Relaxed structures: Pca21 Bi2MoO6(100) on P63/mmc WSe2(0001)

1 cell of Bi2MoO6(100) on 10 of WSe2(0001), with [001] along [1-100]; the film is strained by +4.4% and +1.9% in the plane and −0.8% along its normal. The learned potential PET-MAD placed the film on the substrate, for up to three pairs of terminations. DFT then relaxed up to 6 Å on each side of the interface, with the rest of the substrate held and the rest of the film rigid, and the same atoms of each slab alone.

The interface (28 Bi, 14 Mo, 84 O, 80 Se and 40 W atoms), relaxed in r2SCAN+rVV10:
246
Lattice="0 5.7146 0 -16.4966 0 0 0 0 60.48" pbc="T T F"
Se -14.841 0.946 7.207
Se -11.541 0.946 7.207
Se -8.242 0.946 7.207
Se -4.942 0.946 7.207
Se -1.643 0.946 7.207
Se -16.49 3.803 7.207
Se -13.191 3.803 7.207
Se -9.892 3.803 7.207
Se -6.592 3.803 7.207
Se -3.293 3.803 7.207
W -16.493 1.898 8.871
W -13.194 1.898 8.871
W -9.894 1.898 8.871
W -6.595 1.898 8.871
W -3.296 1.898 8.871
W -14.843 4.755 8.871
W -11.544 4.755 8.871
W -8.245 4.755 8.871
W -4.945 4.755 8.871
W -1.646 4.755 8.871
Se -14.843 0.945 10.531
Se -11.544 0.945 10.531
Se -8.245 0.945 10.531
Se -4.945 0.945 10.531
Se -1.646 0.945 10.531
Se -16.493 3.803 10.531
Se -13.193 3.803 10.531
Se -9.894 3.803 10.531
Se -6.595 3.803 10.531
Se -3.296 3.803 10.531
Se -13.197 1.905 13.847
Se -9.898 1.905 13.847
Se -6.599 1.905 13.847
Se -3.299 1.905 13.847
Se 0 1.905 13.847
Se -14.847 4.762 13.847
Se -11.548 4.762 13.847
Se -8.248 4.762 13.847
Se -4.949 4.762 13.847
Se -1.65 4.762 13.847
W -14.847 0.952 15.513
W -11.548 0.952 15.513
W -8.248 0.952 15.513
W -4.949 0.952 15.513
W -1.65 0.952 15.513
W -13.197 3.81 15.513
W -9.898 3.81 15.513
W -6.599 3.81 15.513
W -3.299 3.81 15.513
W 0 3.81 15.513
Se -13.197 1.905 17.18
Se -9.898 1.905 17.18
Se -6.599 1.905 17.18
Se -3.299 1.905 17.18
Se 0 1.905 17.18
Se -14.847 4.762 17.18
Se -11.548 4.762 17.18
Se -8.248 4.762 17.18
Se -4.949 4.762 17.18
Se -1.65 4.762 17.18
Se -14.847 0.952 20.389
Se -11.548 0.952 20.389
Se -8.248 0.952 20.389
Se -4.949 0.952 20.389
Se -1.65 0.952 20.389
Se -13.197 3.81 20.389
Se -9.898 3.81 20.389
Se -6.599 3.81 20.389
Se -3.299 3.81 20.389
Se 0 3.81 20.389
W -13.197 1.905 22.055
W -9.898 1.905 22.055
W -6.599 1.905 22.055
W -3.299 1.905 22.055
W 0 1.905 22.055
W -14.847 4.762 22.055
W -11.548 4.762 22.055
W -8.248 4.762 22.055
W -4.949 4.762 22.055
W -1.65 4.762 22.055
Se -14.847 0.952 23.721
Se -11.548 0.952 23.721
Se -8.248 0.952 23.721
Se -4.949 0.952 23.721
Se -1.65 0.952 23.721
Se -13.197 3.81 23.721
Se -9.898 3.81 23.721
Se -6.599 3.81 23.721
Se -3.299 3.81 23.721
Se 0 3.81 23.721
Se -14.822 2.826 26.989
Se -11.535 2.833 27.014
Se -8.259 2.835 27
Se -4.951 2.829 26.976
Se -1.635 2.829 26.975
Se -16.478 5.682 26.979
Se -13.172 5.69 27.001
Se -9.895 5.689 27.014
Se -6.61 5.686 26.983
Se -3.29 5.688 26.97
W -16.481 1.875 28.64
W -6.603 1.875 28.644
W -3.289 1.878 28.634
W -14.828 4.734 28.647
W -4.947 4.743 28.632
W -1.64 4.733 28.64
W -13.184 1.876 28.67
W -9.891 1.878 28.679
W -11.538 4.734 28.681
W -8.242 4.735 28.67
Se -14.844 2.833 30.319
Se -11.541 2.828 30.346
Se -8.232 2.829 30.335
Se -4.951 2.836 30.281
Se -1.634 2.822 30.3
Se -16.479 5.68 30.294
Se -13.197 5.686 30.338
Se -9.886 5.686 30.346
Se -6.581 5.692 30.321
Se -3.3 5.689 30.29
O -1.594 0.139 32.823
O -3.38 3.704 32.803
Bi -4.546 1.692 33.55
Mo -1.982 4.383 33.659
Bi -15.675 1.322 33.754
O -0.449 3.461 33.796
O -5.845 2.954 34.578
O -14.402 5.602 34.678
O -2.761 2.102 34.809
O -5.57 0.338 34.868
O -14.424 2.616 34.862
O -10.462 0.033 35.215
O -2.538 4.974 35.257
O -8.694 3.597 35.433
O -0.368 0.791 35.485
Bi -7.197 1.702 35.816
Bi -15.408 4.259 35.99
Mo -2.038 1.254 36.25
Bi -13.01 1.438 36.176
Mo -10.149 4.344 36.161
Bi -4.849 4.506 36.231
O -11.791 3.564 36.286
O -3.65 0.792 36.909
O -1.529 2.606 37.223
O -9.778 2.184 37.372
O -6.158 2.728 37.36
O -14.191 5.495 37.365
O -14.227 2.68 37.545
O -6.222 5.672 37.536
O -9.726 5.032 37.774
O -1.452 5.519 37.796
O -11.912 0.76 38.427
O -3.586 3.776 38.427
Mo -10.167 1.33 38.82
Bi -4.948 1.5 38.765
Bi -12.969 4.413 38.757
Mo -1.892 4.202 38.919
Bi -15.54 1.573 38.989
Bi -7.443 4.493 39.009
O -0.134 3.646 39.215
O -8.425 0.887 39.297
O -2.198 2.173 40.017
O -10.518 2.645 39.961
O -6.058 2.745 40.131
O -14.293 5.514 40.141
O -14.288 2.66 40.325
O -6.052 5.606 40.335
O -2.2 5.029 40.452
O -10.513 5.504 40.51
O -8.42 3.748 41.172
O -0.127 0.795 41.254
Mo -1.884 1.335 41.545
Bi -7.295 1.571 41.456
Bi -15.543 4.355 41.465
Mo -10.162 4.199 41.633
Bi -12.996 1.474 41.72
Bi -4.74 4.412 41.73
O -3.636 0.902 41.994
O -11.915 3.656 41.963
O -1.601 2.669 42.65
O -9.835 2.21 42.759
O -5.996 2.762 42.856
O -14.255 5.526 42.859
O -14.254 2.667 43.033
O -5.994 5.618 43.041
O -9.834 5.064 43.14
O -1.603 5.527 43.249
O -11.917 0.801 43.931
O -3.642 3.769 43.902
Bi -4.75 1.548 44.171
Bi -13.001 4.33 44.176
Mo -10.164 1.342 44.265
Bi -15.538 1.499 44.43
Mo -1.889 4.193 44.352
Bi -7.29 4.425 44.444
O -0.134 3.646 44.645
O -8.425 0.887 44.727
O -2.198 2.173 45.448
O -10.518 2.645 45.391
O -6.058 2.745 45.561
O -14.293 5.514 45.571
O -14.288 2.66 45.755
O -6.052 5.606 45.765
O -2.2 5.029 45.882
O -10.513 5.504 45.94
O -8.42 3.748 46.602
O -0.127 0.795 46.684
Bi -7.295 1.571 46.886
Bi -15.543 4.355 46.895
Mo -1.884 1.335 46.975
Mo -10.14 4.184 47.073
Bi -12.968 1.505 47.166
Bi -4.889 4.357 47.153
O -3.575 0.89 47.478
O -11.895 3.613 47.502
O -9.7 2.158 48.086
O -1.459 2.62 48.142
O -6.133 2.793 48.339
O -14.216 5.499 48.299
O -14.209 2.617 48.533
O -9.752 5.026 48.537
O -6.105 5.582 48.537
O -1.513 5.421 48.679
O -3.638 3.636 48.996
O -11.809 0.69 49.484
Bi -12.97 4.284 49.649
Mo -10.137 1.45 49.667
Bi -4.792 1.66 49.709
Mo -2.036 4.104 49.686
Bi -15.439 1.374 49.925
Bi -7.166 4.589 50.1
O -8.665 0.75 50.422
O -0.385 3.63 50.465
O -10.484 2.837 50.624
O -2.611 2.225 50.827
O -5.555 3.209 51.032
O -14.437 5.423 50.975
O -2.8 5.01 51.08
O -5.808 0.112 51.349
O -14.425 2.669 51.264
O -0.44 0.635 52.071
Bi -15.635 4.146 52.15
Mo -1.95 1.554 52.372
Bi -4.501 4.545 52.36
O -3.261 0.761 53.256
O -1.507 2.96 53.275

The strained slab of Pca21 Bi2MoO6(100) alone (28 Bi, 14 Mo and 84 O atoms), relaxed in r2SCAN+rVV10:
126
Lattice="0 5.7146 0 -16.4966 0 0 0 0 34.56" pbc="T T F"
O -1.487 0.063 6.997
O -3.259 3.584 6.971
Bi -4.54 1.706 7.874
Mo -1.967 4.374 7.887
Bi -15.673 1.305 8.09
O -0.465 3.444 8.212
O -5.807 2.975 8.922
O -14.439 5.561 9
O -2.805 2.123 9.135
O -5.576 0.352 9.207
O -14.463 2.583 9.254
O -2.67 5.039 9.411
O -10.55 0.042 9.597
O -8.769 3.622 9.737
O -0.418 0.72 9.759
Bi -7.15 1.667 10.184
Bi -15.447 4.253 10.33
Mo -2.057 1.24 10.546
Mo -10.181 4.35 10.521
Bi -12.998 1.436 10.55
Bi -4.834 4.504 10.557
O -11.827 3.556 10.704
O -3.642 0.774 11.25
O -1.509 2.575 11.519
O -9.755 2.198 11.717
O -6.13 2.736 11.704
O -14.208 5.495 11.717
O -6.249 5.701 11.847
O -14.223 2.672 11.924
O -9.699 5.039 12.122
O -1.465 5.479 12.089
O -11.898 0.762 12.737
O -3.574 3.741 12.76
Bi -4.933 1.514 13.115
Bi -12.982 4.37 13.079
Mo -10.165 1.334 13.154
Bi -15.527 1.538 13.336
Mo -1.886 4.195 13.258
Bi -7.454 4.512 13.34
O -8.424 0.887 13.636
O -0.132 3.646 13.554
O -10.516 2.645 14.299
O -2.197 2.172 14.356
O -6.057 2.744 14.47
O -14.291 5.514 14.48
O -14.287 2.659 14.664
O -6.051 5.606 14.674
O -2.199 5.029 14.791
O -10.512 5.504 14.849
O -8.418 3.748 15.511
O -0.126 0.795 15.593
Bi -7.294 1.571 15.795
Bi -15.542 4.355 15.804
Mo -1.883 1.335 15.884
Mo -10.161 4.199 15.972
Bi -12.994 1.473 16.058
Bi -4.739 4.412 16.069
O -3.635 0.901 16.333
O -11.914 3.656 16.302
O -1.599 2.668 16.989
O -9.834 2.21 17.097
O -5.994 2.762 17.195
O -14.254 5.526 17.198
O -14.252 2.667 17.372
O -5.993 5.617 17.379
O -9.833 5.064 17.479
O -1.602 5.527 17.588
O -3.641 3.768 18.24
O -11.915 0.8 18.27
Bi -4.749 1.548 18.51
Bi -13 4.329 18.515
Mo -10.163 1.342 18.604
Mo -1.888 4.193 18.691
Bi -15.537 1.498 18.769
Bi -7.289 4.425 18.783
O -0.132 3.646 18.984
O -8.424 0.887 19.066
O -10.516 2.645 19.729
O -2.197 2.172 19.786
O -6.057 2.744 19.9
O -14.291 5.514 19.91
O -14.287 2.659 20.094
O -6.051 5.606 20.104
O -2.199 5.029 20.221
O -10.512 5.504 20.279
O -8.418 3.748 20.941
O -0.126 0.795 21.023
Bi -7.294 1.571 21.225
Bi -15.542 4.355 21.234
Mo -1.883 1.335 21.314
Mo -10.139 4.184 21.411
Bi -12.967 1.505 21.505
Bi -4.888 4.356 21.492
O -3.573 0.89 21.817
O -11.894 3.613 21.84
O -9.699 2.157 22.424
O -1.458 2.62 22.481
O -14.215 5.498 22.637
O -6.131 2.793 22.678
O -14.208 2.617 22.872
O -9.75 5.026 22.876
O -6.104 5.581 22.876
O -1.512 5.421 23.018
O -3.637 3.635 23.335
O -11.808 0.689 23.823
Mo -10.136 1.45 24.006
Bi -4.791 1.659 24.048
Mo -2.034 4.104 24.025
Bi -12.969 4.284 23.988
Bi -15.438 1.373 24.264
Bi -7.165 4.589 24.439
O -8.664 0.749 24.761
O -0.383 3.63 24.804
O -10.483 2.837 24.962
O -2.61 2.224 25.165
O -14.436 5.423 25.314
O -5.554 3.208 25.371
O -2.799 5.009 25.419
O -14.424 2.669 25.603
O -5.807 0.112 25.688
O -0.438 0.635 26.41
Bi -15.634 4.145 26.489
Mo -1.948 1.553 26.711
Bi -4.5 4.545 26.699
O -3.259 0.761 27.594
O -1.506 2.96 27.614

The interface (28 Bi, 14 Mo, 84 O, 80 Se and 40 W atoms), relaxed in r2SCAN+rVV10:
246
Lattice="0 5.7146 0 -16.4966 0 0 0 0 57.6" pbc="T T F"
Se -14.841 0.946 6.544
Se -11.541 0.946 6.544
Se -8.242 0.946 6.544
Se -4.942 0.946 6.544
Se -1.643 0.946 6.544
Se -16.49 3.803 6.544
Se -13.191 3.803 6.544
Se -9.892 3.803 6.544
Se -6.592 3.803 6.544
Se -3.293 3.803 6.544
W -16.493 1.898 8.207
W -13.194 1.898 8.207
W -9.894 1.898 8.207
W -6.595 1.898 8.207
W -3.296 1.898 8.207
W -14.843 4.755 8.207
W -11.544 4.755 8.207
W -8.245 4.755 8.207
W -4.945 4.755 8.207
W -1.646 4.755 8.207
Se -14.843 0.945 9.868
Se -11.544 0.945 9.868
Se -8.245 0.945 9.868
Se -4.945 0.945 9.868
Se -1.646 0.945 9.868
Se -16.493 3.803 9.868
Se -13.193 3.803 9.868
Se -9.894 3.803 9.868
Se -6.595 3.803 9.868
Se -3.296 3.803 9.868
Se -13.197 1.905 13.184
Se -9.898 1.905 13.184
Se -6.599 1.905 13.184
Se -3.299 1.905 13.184
Se 0 1.905 13.184
Se -14.847 4.762 13.184
Se -11.548 4.762 13.184
Se -8.248 4.762 13.184
Se -4.949 4.762 13.184
Se -1.65 4.762 13.184
W -14.847 0.952 14.85
W -11.548 0.952 14.85
W -8.248 0.952 14.85
W -4.949 0.952 14.85
W -1.65 0.952 14.85
W -13.197 3.81 14.85
W -9.898 3.81 14.85
W -6.599 3.81 14.85
W -3.299 3.81 14.85
W 0 3.81 14.85
Se -13.197 1.905 16.516
Se -9.898 1.905 16.516
Se -6.599 1.905 16.516
Se -3.299 1.905 16.516
Se 0 1.905 16.516
Se -14.847 4.762 16.516
Se -11.548 4.762 16.516
Se -8.248 4.762 16.516
Se -4.949 4.762 16.516
Se -1.65 4.762 16.516
Se -14.847 0.952 19.726
Se -11.548 0.952 19.726
Se -8.248 0.952 19.726
Se -4.949 0.952 19.726
Se -1.65 0.952 19.726
Se -13.197 3.81 19.726
Se -9.898 3.81 19.726
Se -6.599 3.81 19.726
Se -3.299 3.81 19.726
Se 0 3.81 19.726
W -13.197 1.905 21.392
W -9.898 1.905 21.392
W -6.599 1.905 21.392
W -3.299 1.905 21.392
W 0 1.905 21.392
W -14.847 4.762 21.392
W -11.548 4.762 21.392
W -8.248 4.762 21.392
W -4.949 4.762 21.392
W -1.65 4.762 21.392
Se -14.847 0.952 23.058
Se -11.548 0.952 23.058
Se -8.248 0.952 23.058
Se -4.949 0.952 23.058
Se -1.65 0.952 23.058
Se -13.197 3.81 23.058
Se -9.898 3.81 23.058
Se -6.599 3.81 23.058
Se -3.299 3.81 23.058
Se 0 3.81 23.058
Se -6.622 1.907 26.341
Se -3.308 1.911 26.347
Se -0.004 1.91 26.348
Se -8.265 4.765 26.346
Se -4.965 4.763 26.336
Se -1.659 4.763 26.343
Se -13.21 1.904 26.356
Se -9.919 1.903 26.353
Se -14.861 4.762 26.357
Se -11.561 4.763 26.363
W -14.86 0.953 28.021
W -11.565 0.956 28.029
W -8.265 0.954 28.018
W -4.971 0.953 27.998
W -1.652 0.952 28.007
W -13.215 3.806 28.022
W -9.903 3.805 28.019
W -6.612 3.813 28.008
W -3.315 3.824 28.012
W -0.018 3.811 28.023
Se -13.218 1.909 29.693
Se -9.917 1.905 29.684
Se -6.606 1.906 29.677
Se -3.312 1.905 29.652
Se -0.01 1.904 29.684
Se -14.861 4.76 29.691
Se -11.555 4.754 29.682
Se -8.251 4.763 29.68
Se -4.971 4.776 29.672
Se -1.673 4.773 29.678
O -8.421 2.789 32.271
O -1.419 3.077 32.287
O -9.556 0.165 32.42
O -0.125 5.583 32.392
O -4.042 3.635 32.485
O -12.17 0.747 32.612
Bi -3.122 1.867 33.017
Bi -11.264 4.713 33.192
Mo -8.704 1.46 33.328
Mo -0.505 4.205 33.353
Bi -14.066 1.029 33.547
Bi -5.832 3.958 33.56
O -7.1 0.847 33.81
O -15.442 3.486 33.84
O -4.77 2.377 34.645
O -13.077 5.132 34.646
O -1.498 2.018 34.677
O -9.646 2.14 34.685
O -1.451 4.853 34.734
O -13.104 2.315 34.919
O -4.809 5.255 34.88
O -9.687 4.978 35.022
O -15.717 0.413 35.479
O -7.39 3.408 35.559
Mo -0.846 1.018 36.02
Bi -5.968 1.122 35.977
Bi -14.264 3.901 35.997
Mo -9.045 3.787 36.206
Bi -11.73 1.184 36.324
Bi -3.475 4.097 36.31
O -2.5 0.485 36.673
O -10.762 3.218 36.725
O -0.385 2.281 37.149
O -8.62 1.879 37.318
O -4.785 2.399 37.383
O -13.044 5.176 37.382
O -13.099 2.342 37.584
O -4.833 5.286 37.578
O -8.649 4.713 37.68
O -0.418 5.176 37.789
O -2.458 3.418 38.442
O -10.732 0.45 38.471
Bi -3.565 1.197 38.711
Bi -11.817 3.978 38.716
Mo -8.98 0.991 38.805
Mo -0.705 3.842 38.892
Bi -14.353 1.148 38.97
Bi -6.105 4.074 38.984
O -15.446 3.296 39.185
O -7.241 0.536 39.267
O -9.333 2.294 39.931
O -1.014 1.822 39.988
O -4.874 2.394 40.101
O -13.108 5.163 40.111
O -13.103 2.309 40.295
O -4.868 5.255 40.306
O -1.015 4.678 40.422
O -9.329 5.153 40.48
O -7.235 3.397 41.142
O -15.439 0.444 41.224
Bi -6.111 1.22 41.426
Bi -14.358 4.004 41.435
Mo -0.7 0.984 41.516
Mo -8.977 3.848 41.603
Bi -11.811 1.123 41.69
Bi -3.555 4.061 41.7
O -10.73 3.305 41.933
O -2.451 0.551 41.965
O -0.416 2.318 42.62
O -8.651 1.859 42.729
O -4.811 2.411 42.827
O -13.07 5.175 42.83
O -13.069 2.316 43.003
O -4.81 5.267 43.011
O -8.649 4.713 43.11
O -0.418 5.176 43.219
O -10.732 0.45 43.901
O -2.458 3.418 43.872
Bi -3.565 1.197 44.141
Bi -11.817 3.978 44.146
Mo -8.98 0.991 44.235
Mo -0.705 3.842 44.322
Bi -14.353 1.148 44.4
Bi -6.105 4.074 44.414
O -15.446 3.296 44.616
O -7.241 0.536 44.697
O -1.014 1.822 45.418
O -9.333 2.294 45.361
O -4.874 2.394 45.531
O -13.108 5.163 45.541
O -13.119 2.297 45.762
O -1.028 4.668 45.842
O -4.865 5.235 45.77
O -9.345 5.102 45.865
O -15.4 0.462 46.46
O -7.201 3.389 46.468
Bi -6.178 1.299 46.844
Mo -0.681 0.931 46.917
Bi -14.454 4.115 46.867
Mo -8.947 3.828 47.019
Bi -11.941 1.087 47.138
Bi -3.649 4.037 47.166
O -2.422 0.45 47.462
O -10.682 3.25 47.468
O -0.385 2.206 48.039
O -8.466 1.882 48.091
O -4.827 2.4 48.342
O -13.096 5.181 48.319
O -8.561 4.742 48.44
O -0.061 5.076 48.388
O -13.109 2.339 48.535
O -4.84 5.292 48.535
O -10.668 0.603 49.528
Bi -3.503 1.156 49.492
O -2.389 3.634 49.467
Bi -11.753 3.936 49.49
Mo -9.011 1.277 49.678
Mo -0.718 4.206 49.793
Bi -14.254 1.766 50.3
Bi -6.036 4.729 50.283
O -7.662 0.399 50.533
O -15.978 3.04 50.454
O -9.245 2.7 50.601
O -4.86 0.489 51.035
O -13.14 3.288 51.038
O -0.909 5.432 50.966

The strained slab of Pca21 Bi2MoO6(100) alone (28 Bi, 14 Mo and 84 O atoms), relaxed in r2SCAN+rVV10:
126
Lattice="0 5.7146 0 -16.4966 0 0 0 0 33.6" pbc="T T F"
O -9.041 2.937 7.272
O -1.504 3.13 7.554
O -4.222 3.485 7.58
O 0 5.516 7.683
O -9.28 0.082 7.768
O -11.879 0.812 8.131
Bi -3.144 1.864 8.277
Mo -8.742 1.682 8.406
Bi -10.989 4.705 8.547
Mo -0.541 4.202 8.641
O -6.979 1.604 8.699
Bi -13.906 0.968 8.798
Bi -5.855 3.904 8.805
O -15.561 3.403 9.248
O -9.535 2.222 9.907
O -1.572 4.928 9.933
O -13.105 5.054 9.913
O -1.573 2.086 9.967
O -4.654 2.465 9.957
O -4.77 5.3 10.091
O -13.164 2.256 10.274
O -9.646 5.002 10.353
O -15.796 0.392 10.702
O -7.32 3.471 10.93
Bi -5.904 1.163 11.237
Mo -0.869 1.063 11.271
Bi -14.301 3.893 11.269
Mo -9.002 3.784 11.529
Bi -3.47 4.161 11.543
Bi -11.741 1.171 11.635
O -2.503 0.52 11.971
O -10.723 3.202 12.011
O -0.363 2.306 12.403
O -8.589 1.893 12.613
O -4.803 2.384 12.669
O -13.033 5.194 12.675
O -4.875 5.339 12.83
O -13.063 2.355 12.91
O -8.64 4.736 12.978
O -0.409 5.199 13.087
O -2.448 3.44 13.74
O -10.723 0.472 13.769
Bi -3.556 1.22 14.009
Bi -11.807 4.001 14.014
Mo -8.97 1.014 14.103
Mo -0.695 3.864 14.191
Bi -14.344 1.17 14.268
Bi -6.096 4.096 14.282
O -15.436 3.318 14.484
O -7.231 0.559 14.565
O -9.323 2.317 15.229
O -1.004 1.844 15.286
O -4.864 2.416 15.399
O -13.098 5.186 15.409
O -13.094 2.331 15.593
O -4.858 5.278 15.604
O -1.006 4.701 15.72
O -9.319 5.176 15.778
O -7.226 3.42 16.44
O -15.43 0.467 16.522
Bi -6.101 1.242 16.724
Bi -14.349 4.027 16.733
Mo -0.69 1.007 16.814
Mo -8.968 3.87 16.901
Bi -11.802 1.145 16.988
Bi -3.546 4.084 16.998
O -10.721 3.328 17.231
O -2.442 0.573 17.262
O -0.407 2.34 17.918
O -8.641 1.882 18.027
O -4.801 2.434 18.125
O -13.061 5.197 18.128
O -13.059 2.339 18.301
O -4.8 5.289 18.309
O -8.64 4.736 18.408
O -0.409 5.199 18.517
O -10.723 0.472 19.2
O -2.448 3.44 19.17
Bi -3.556 1.22 19.439
Bi -11.807 4.001 19.444
Mo -8.97 1.014 19.533
Mo -0.695 3.864 19.62
Bi -14.344 1.17 19.698
Bi -6.096 4.096 19.712
O -15.436 3.318 19.914
O -7.231 0.559 19.995
O -1.004 1.844 20.716
O -9.323 2.317 20.659
O -4.864 2.416 20.829
O -13.098 5.186 20.839
O -13.109 2.319 21.06
O -1.019 4.69 21.14
O -4.855 5.258 21.068
O -9.335 5.125 21.163
O -15.39 0.484 21.758
O -7.192 3.412 21.767
Bi -6.169 1.321 22.142
Mo -0.671 0.953 22.215
Bi -14.444 4.137 22.165
Mo -8.938 3.85 22.317
Bi -11.932 1.109 22.436
Bi -3.639 4.06 22.463
O -2.413 0.473 22.759
O -10.672 3.273 22.766
O -0.375 2.228 23.337
O -8.456 1.904 23.389
O -4.817 2.422 23.64
O -13.087 5.203 23.617
O -8.551 4.765 23.738
O -0.052 5.098 23.686
O -13.1 2.361 23.833
O -4.83 5.314 23.833
O -10.659 0.625 24.826
Bi -3.494 1.178 24.79
O -2.379 3.657 24.765
Bi -11.744 3.958 24.788
Mo -9.002 1.299 24.976
Mo -0.708 4.228 25.091
Bi -14.244 1.789 25.599
Bi -6.026 4.752 25.581
O -7.653 0.422 25.831
O -15.969 3.062 25.752
O -9.236 2.722 25.898
O -4.85 0.511 26.333
O -13.13 3.311 26.336
O -0.899 5.455 26.264
